Relaxed structures: C2/m Sb2AsS2(20-1) on Fm-3m NaCl(110)

2 cells of Sb2AsS2(20-1) on 4 of NaCl(110), with [010] along [1-10]; the film is strained by −0.5% and −2.9% in the plane and +0.6% along its normal. The learned potential PET-MAD placed the film on the substrate, for up to three pairs of terminations. DFT then relaxed up to 6 Å on each side of the interface, with the rest of the substrate held and the rest of the film rigid, and the same atoms of each slab alone.

The interface (20 As, 40 Cl, 40 Na, 40 S and 40 Sb atoms), relaxed in r2SCAN+rVV10:
180
Lattice="3.9255 0 0 0 22.2057 0 0 0 60.48" pbc="T T F"
Cl 1.968 0 7.716
Cl 1.968 5.551 7.716
Cl 1.968 11.103 7.716
Cl 1.968 16.654 7.716
Na 1.958 2.779 7.916
Na 1.958 8.33 7.916
Na 1.958 13.882 7.916
Na 1.958 19.433 7.916
Na 0.006 0.002 9.635
Na 0.006 5.554 9.635
Na 0.006 11.105 9.635
Na 0.006 16.657 9.635
Cl 3.924 2.776 9.73
Cl 3.924 8.328 9.73
Cl 3.924 13.879 9.73
Cl 3.924 19.43 9.73
Cl 1.964 0 11.656
Na 1.959 2.776 11.703
Cl 1.964 5.551 11.656
Na 1.959 8.328 11.703
Cl 1.964 11.103 11.656
Na 1.959 13.879 11.703
Cl 1.964 16.654 11.656
Na 1.959 19.431 11.703
Na 0 0 13.638
Cl 0 2.776 13.638
Na 0 5.551 13.638
Cl 0 8.327 13.638
Na 0 11.103 13.638
Cl 0 13.879 13.638
Na 0 16.654 13.638
Cl 0 19.43 13.638
Cl 1.963 0 15.6
Na 1.963 2.776 15.6
Cl 1.963 5.551 15.6
Na 1.963 8.327 15.6
Cl 1.963 11.103 15.6
Na 1.963 13.879 15.6
Cl 1.963 16.654 15.6
Na 1.963 19.43 15.6
Na 0 0 17.563
Cl 0 2.776 17.563
Na 0 5.551 17.563
Cl 0 8.327 17.563
Na 0 11.103 17.563
Cl 0 13.879 17.563
Na 0 16.654 17.563
Cl 0 19.43 17.563
Cl 1.963 0 19.526
Na 1.963 2.776 19.526
Cl 1.963 5.551 19.526
Na 1.963 8.327 19.526
Cl 1.963 11.103 19.526
Na 1.963 13.879 19.526
Cl 1.963 16.654 19.526
Na 1.963 19.43 19.526
Cl 3.924 2.769 21.451
Na 0.001 5.544 21.52
Cl 0.002 8.323 21.465
Na 0.002 11.1 21.502
Cl 0.001 13.879 21.452
Na 3.925 16.663 21.535
Cl 3.923 19.427 21.483
Na 3.924 22.193 21.499
Na 1.96 2.76 23.414
Na 1.967 8.306 23.439
Na 1.964 13.899 23.406
Cl 1.966 5.534 23.517
Cl 1.966 11.099 23.494
Cl 1.961 16.669 23.536
Na 1.956 19.416 23.486
Cl 1.959 22.184 23.479
Cl 0.002 13.925 25.228
Cl 3.922 2.74 25.251
Cl 0.006 8.3 25.286
Na 3.921 0 25.395
Na 0.005 11.075 25.407
Cl 3.916 19.431 25.381
Na 0.006 5.506 25.477
Na 3.924 16.65 25.534
Sb 1.928 2.021 28.087
Sb 3.889 13.067 28.148
Sb 1.934 19.479 28.216
As 3.89 3.825 28.342
S 1.924 10.345 28.33
As 1.926 14.889 28.266
S 3.894 21.444 28.278
Sb 3.891 8.356 28.416
S 3.894 17.64 28.503
S 1.925 6.506 28.581
S 1.93 1.351 30.465
S 3.886 12.483 30.561
As 1.928 15.183 30.684
S 1.93 19.756 30.656
Sb 3.894 21.72 30.72
As 3.888 4.056 30.761
S 3.888 8.659 30.841
Sb 1.919 10.646 30.777
Sb 3.891 16.989 30.933
Sb 1.925 5.86 31.018
Sb 3.89 2.163 33.509
Sb 1.927 13.265 33.509
As 1.926 3.965 33.779
Sb 1.927 8.511 33.77
S 3.889 10.494 33.782
As 3.889 15.068 33.779
Sb 3.89 19.614 33.77
S 1.927 21.597 33.782
S 3.893 6.708 34.058
S 1.93 17.811 34.058
S 3.887 1.528 35.935
S 1.924 12.631 35.935
As 1.928 4.265 36.212
S 1.924 8.834 36.201
Sb 3.887 10.82 36.216
As 3.891 15.368 36.212
S 3.887 19.937 36.201
Sb 1.925 21.923 36.216
Sb 3.892 6.065 36.48
Sb 1.929 17.168 36.48
Sb 1.927 2.272 38.977
Sb 3.89 13.375 38.977
As 3.889 4.074 39.247
Sb 3.89 8.62 39.238
As 1.926 15.177 39.247
Sb 1.927 19.723 39.238
S 1.927 10.603 39.25
S 3.889 21.706 39.25
S 1.93 6.818 39.526
S 3.893 17.921 39.526
S 1.924 1.637 41.403
S 3.887 12.74 41.403
As 3.891 4.375 41.68
S 3.887 8.944 41.669
Sb 1.925 10.929 41.684
As 1.928 15.477 41.68
S 1.924 20.047 41.669
Sb 3.887 22.032 41.684
Sb 1.929 6.174 41.948
Sb 3.892 17.277 41.948
Sb 3.89 2.381 44.445
Sb 1.927 13.484 44.445
As 1.926 4.183 44.715
Sb 1.927 8.73 44.706
S 3.889 10.713 44.718
As 3.889 15.286 44.715
Sb 3.89 19.833 44.706
S 1.927 21.816 44.718
S 3.893 6.927 44.994
S 1.93 18.03 44.994
S 3.887 1.746 46.871
S 1.924 12.849 46.871
As 1.928 4.484 47.148
S 1.924 9.053 47.137
As 3.891 15.587 47.148
S 3.887 20.156 47.137
Sb 3.887 11.039 47.152
Sb 1.925 22.141 47.152
Sb 3.892 6.284 47.416
Sb 1.929 17.386 47.416
Sb 1.921 2.514 49.938
Sb 3.884 13.616 49.938
As 3.883 4.32 50.184
Sb 3.884 8.913 50.16
S 1.927 10.885 50.18
As 1.921 15.423 50.184
Sb 1.921 20.016 50.16
S 3.89 21.988 50.18
S 1.925 7.079 50.417
S 3.888 18.182 50.417
S 1.92 1.878 52.351
S 3.883 12.981 52.351
Sb 3.884 0.054 52.614
As 3.884 4.632 52.594
S 3.884 9.177 52.582
Sb 1.921 11.157 52.614
As 1.921 15.735 52.594
S 1.921 20.279 52.582
Sb 1.923 6.44 52.795
Sb 3.885 17.543 52.795

The strained slab of C2/m Sb2AsS2(20-1) alone (20 As, 40 S and 40 Sb atoms), relaxed in r2SCAN+rVV10:
100
Lattice="3.9255 0 0 0 22.2057 0 0 0 38.4" pbc="T T F"
Sb 1.928 2.009 6.843
Sb 3.89 13.111 6.841
Sb 3.889 8.352 7.036
Sb 1.929 19.456 7.035
As 3.89 3.825 7.058
S 1.927 10.329 7.071
As 1.927 14.928 7.056
S 3.891 21.432 7.069
S 1.927 6.534 7.336
S 3.891 17.639 7.335
S 1.928 1.344 9.215
S 3.89 12.446 9.213
As 3.89 4.078 9.479
S 3.89 8.641 9.454
Sb 1.926 10.609 9.49
As 1.927 15.182 9.477
S 1.928 19.745 9.453
Sb 3.89 21.713 9.488
Sb 1.928 5.883 9.75
Sb 3.89 16.987 9.749
Sb 3.891 2.13 12.249
Sb 1.929 13.233 12.249
As 1.928 3.932 12.52
Sb 1.929 8.478 12.511
S 3.891 10.461 12.523
As 3.891 15.035 12.52
Sb 3.892 19.581 12.511
S 1.929 21.564 12.523
S 3.894 6.676 12.799
S 1.932 17.779 12.799
S 3.889 1.495 14.676
S 1.926 12.598 14.676
S 1.926 8.802 14.942
S 3.889 19.904 14.942
As 1.93 4.232 14.953
Sb 3.889 10.787 14.957
As 3.893 15.335 14.953
Sb 1.927 21.89 14.957
Sb 3.894 6.032 15.22
Sb 1.931 17.135 15.22
Sb 1.929 2.239 17.718
Sb 3.891 13.342 17.718
As 3.891 4.041 17.988
Sb 3.892 8.588 17.979
S 1.929 10.571 17.991
As 1.928 15.144 17.988
Sb 1.929 19.691 17.979
S 3.891 21.674 17.991
S 1.932 6.785 18.267
S 3.894 17.888 18.267
S 1.926 1.604 20.144
S 3.889 12.707 20.144
As 3.893 4.342 20.421
S 3.889 8.911 20.41
Sb 1.927 10.896 20.424
As 1.93 15.445 20.421
S 1.926 20.014 20.41
Sb 3.889 21.999 20.424
Sb 1.931 6.141 20.688
Sb 3.894 17.244 20.688
Sb 3.891 2.348 23.186
Sb 1.929 13.451 23.186
Sb 1.929 8.697 23.447
Sb 3.892 19.8 23.447
As 1.928 4.15 23.456
S 3.891 10.68 23.459
As 3.891 15.253 23.456
S 1.929 21.783 23.459
S 3.894 6.894 23.735
S 1.932 17.997 23.735
S 3.889 1.714 25.612
S 1.926 12.816 25.612
As 1.93 4.451 25.889
S 1.926 9.02 25.878
Sb 3.889 11.006 25.893
As 3.893 15.554 25.889
S 3.889 20.123 25.878
Sb 1.927 22.109 25.893
Sb 3.894 6.251 26.156
Sb 1.931 17.354 26.156
Sb 1.923 2.481 28.678
Sb 3.886 13.584 28.678
As 3.885 4.288 28.925
Sb 3.886 8.88 28.9
S 1.929 10.852 28.92
As 1.923 15.39 28.925
Sb 1.923 19.983 28.9
S 3.892 21.955 28.92
S 1.927 7.046 29.158
S 3.89 18.149 29.158
S 1.922 1.845 31.092
S 3.885 12.948 31.092
As 3.886 4.599 31.335
S 3.886 9.144 31.322
As 1.923 15.702 31.335
S 1.923 20.247 31.322
Sb 3.886 0.021 31.354
Sb 1.923 11.124 31.354
Sb 1.924 6.407 31.535
Sb 3.887 17.51 31.535
